Relaxed structures: Fm-3m MgSe(100) on I4/mmm Ca2ZnN2(001)

4 cells of MgSe(100) on 5 of Ca2ZnN2(001), with [01-1] along [2-10]; the film is strained by +3.4% and +3.4% in the plane and −1.6% along its normal. The learned potential PET-MAD placed the film on the substrate, for up to three pairs of terminations. DFT then relaxed up to 6 Å on each side of the interface, with the rest of the substrate held and the rest of the film rigid, and the same atoms of each slab alone.

The interface (40 Ca, 28 Mg, 40 N, 28 Se and 20 Zn atoms), relaxed in r2SCAN+rVV10:
156
Lattice="3.5633 7.1265 0 -7.1265 3.5633 0 0 0 56" pbc="T T F"
Ca 0.001 0.002 6.923
Ca -3.562 3.565 6.923
Ca 0.001 3.565 6.923
Ca -3.562 7.128 6.923
Ca 0.001 7.128 6.923
N -1.784 1.784 7.165
N -5.347 5.347 7.165
N -1.784 5.347 7.165
N 1.78 5.347 7.165
N -1.784 8.911 7.165
Zn -1.78 1.784 8.992
Zn -5.344 5.347 8.992
Zn -1.78 5.347 8.992
Zn 1.783 5.347 8.992
Zn -1.78 8.91 8.992
N -1.779 1.78 10.811
N -5.343 5.343 10.811
N -1.779 5.343 10.811
N 1.784 5.343 10.811
N -1.779 8.906 10.811
Ca 0 -0.001 11.014
Ca -3.563 3.562 11.014
Ca 0 3.562 11.014
Ca -3.563 7.126 11.014
Ca 0 7.126 11.014
Ca -1.782 1.782 13.181
Ca -5.345 5.345 13.181
Ca -1.782 5.345 13.181
Ca 1.782 5.345 13.181
Ca -1.782 8.908 13.181
N 0 0 13.393
N -3.563 3.563 13.393
N 0 3.563 13.393
N -3.563 7.127 13.393
N 0 7.127 13.393
Zn 0 0 15.22
Zn -3.563 3.563 15.22
Zn 0 3.563 15.22
Zn -3.563 7.127 15.22
Zn 0 7.127 15.22
N 0 0 17.046
N -3.563 3.563 17.046
N 0 3.563 17.046
N -3.563 7.127 17.046
N 0 7.127 17.046
Ca -1.782 1.782 17.259
Ca -5.345 5.345 17.259
Ca -1.782 5.345 17.259
Ca 1.782 5.345 17.259
Ca -1.782 8.908 17.259
Ca 0 0 19.445
Ca -3.563 3.563 19.445
Ca 0 3.563 19.445
Ca -3.563 7.127 19.445
Ca 0 7.127 19.445
N -1.782 1.782 19.658
N -5.345 5.345 19.658
N -1.782 5.345 19.658
N 1.782 5.345 19.658
N -1.782 8.908 19.658
Zn -1.782 1.782 21.485
Zn -5.345 5.345 21.485
Zn -1.782 5.345 21.485
Zn 1.782 5.345 21.485
Zn -1.782 8.908 21.485
N -1.782 1.782 23.311
N -5.345 5.345 23.311
N -1.782 5.345 23.311
N 1.782 5.345 23.311
N -1.782 8.908 23.311
Ca 0 0 23.523
Ca -3.563 3.563 23.523
Ca 0 3.563 23.523
Ca -3.563 7.127 23.523
Ca 0 7.127 23.523
Ca -1.78 1.785 25.681
Ca -5.352 5.344 25.712
Ca -1.773 5.338 25.712
Ca 1.782 5.355 25.707
Ca -1.774 8.913 25.709
N -0.001 7.123 25.849
N -7.12 3.564 25.866
N -3.566 3.567 25.89
N 0.004 3.568 25.876
N -3.559 7.126 26.162
Zn -7.115 3.582 27.683
Zn -3.585 3.587 27.708
Zn 0.034 3.585 27.695
Zn 0.003 7.119 27.661
Zn -3.546 7.112 27.988
N 0.004 0.019 29.492
N -3.559 3.585 29.526
N 0.039 3.585 29.507
N 0.009 7.146 29.465
Ca -1.8 1.83 29.746
Ca -1.714 5.247 29.849
Ca -5.432 5.319 29.839
Ca 1.783 5.485 29.788
Ca -1.675 8.921 29.787
N -3.524 7.134 29.876
Mg -3.532 7.239 31.876
Se -1.842 3.738 32.742
Se -5.435 5.56 32.847
Se 2.593 5.939 32.785
Se -1.016 7.767 32.775
Mg -4.339 3.236 33.088
Mg -0.779 1.389 33.17
Mg 0.099 5.446 33.163
Mg -4.083 9.274 35.543
Se -1.422 1.304 35.641
Se -4.951 3.147 35.635
Mg -2.194 4.021 35.618
Mg -5.652 5.834 35.608
Mg -0.637 7.673 35.603
Se 0.391 4.881 35.659
Se -3.135 6.674 35.678
Mg -1.367 1.348 38.311
Mg -4.93 3.13 38.311
Se -2.258 4.02 38.311
Mg 0.415 4.911 38.311
Se -5.821 5.802 38.311
Mg -3.148 6.693 38.311
Se -0.476 7.584 38.311
Se -4.039 9.365 38.311
Se -1.367 1.348 40.992
Se -4.93 3.13 40.992
Mg -2.258 4.02 40.992
Se 0.415 4.911 40.992
Mg -5.821 5.802 40.992
Se -3.148 6.693 40.992
Mg -0.476 7.584 40.992
Mg -4.039 9.365 40.992
Mg -1.367 1.348 43.672
Mg -4.93 3.13 43.672
Se -2.258 4.02 43.672
Mg 0.415 4.911 43.672
Se -5.821 5.802 43.672
Mg -3.148 6.693 43.672
Se -0.476 7.584 43.672
Se -4.039 9.365 43.672
Se -1.368 1.346 46.318
Se -4.931 3.128 46.318
Se 0.414 4.909 46.318
Se -3.149 6.691 46.318
Mg -2.249 4.027 46.407
Mg -5.812 5.809 46.407
Mg -0.468 7.591 46.407
Mg -4.031 9.372 46.407
Mg -1.364 1.358 48.907
Mg -4.928 3.14 48.907
Mg 0.417 4.922 48.907
Mg -3.146 6.703 48.907
Se -2.257 4.02 49.104
Se -5.821 5.802 49.104
Se -0.476 7.583 49.104
Se -4.039 9.365 49.104

The strained slab of Fm-3m MgSe(100) alone (28 Mg and 28 Se atoms), relaxed in r2SCAN+rVV10:
56
Lattice="3.5633 7.1265 0 -7.1265 3.5633 0 0 0 30.24" pbc="T T F"
Se -2.248 4.032 6.985
Se -5.812 5.814 6.985
Se -0.467 7.596 6.985
Se -4.03 9.377 6.985
Mg -1.358 1.363 7.203
Mg -4.921 3.144 7.203
Mg 0.424 4.926 7.203
Mg -3.14 6.708 7.203
Mg -2.247 4.033 9.7
Mg -5.81 5.814 9.7
Mg -0.466 7.596 9.7
Mg -4.029 9.378 9.7
Se -1.357 1.359 9.785
Se -4.92 3.141 9.785
Se 0.425 4.923 9.785
Se -3.138 6.704 9.785
Mg -1.357 1.359 12.439
Mg -4.92 3.141 12.439
Se -2.248 4.032 12.439
Mg 0.425 4.922 12.439
Se -5.811 5.813 12.439
Mg -3.138 6.704 12.439
Se -0.466 7.595 12.439
Se -4.029 9.376 12.439
Se -1.357 1.359 15.12
Se -4.92 3.141 15.12
Mg -2.248 4.032 15.12
Se 0.425 4.922 15.12
Mg -5.811 5.813 15.12
Se -3.138 6.704 15.12
Mg -0.466 7.595 15.12
Mg -4.029 9.376 15.12
Mg -1.357 1.359 17.801
Mg -4.92 3.141 17.801
Se -2.248 4.032 17.801
Mg 0.425 4.922 17.801
Se -5.811 5.813 17.801
Mg -3.138 6.704 17.801
Se -0.466 7.595 17.801
Se -4.029 9.376 17.801
Se -1.358 1.357 20.447
Se -4.921 3.139 20.447
Se 0.424 4.92 20.447
Se -3.139 6.702 20.447
Mg -2.239 4.038 20.536
Mg -5.803 5.82 20.536
Mg -0.458 7.602 20.536
Mg -4.021 9.383 20.536
Mg -1.354 1.369 23.036
Mg -4.918 3.151 23.036
Mg 0.427 4.933 23.036
Mg -3.136 6.714 23.036
Se -2.248 4.031 23.233
Se -5.811 5.813 23.233
Se -0.466 7.595 23.233
Se -4.029 9.376 23.233
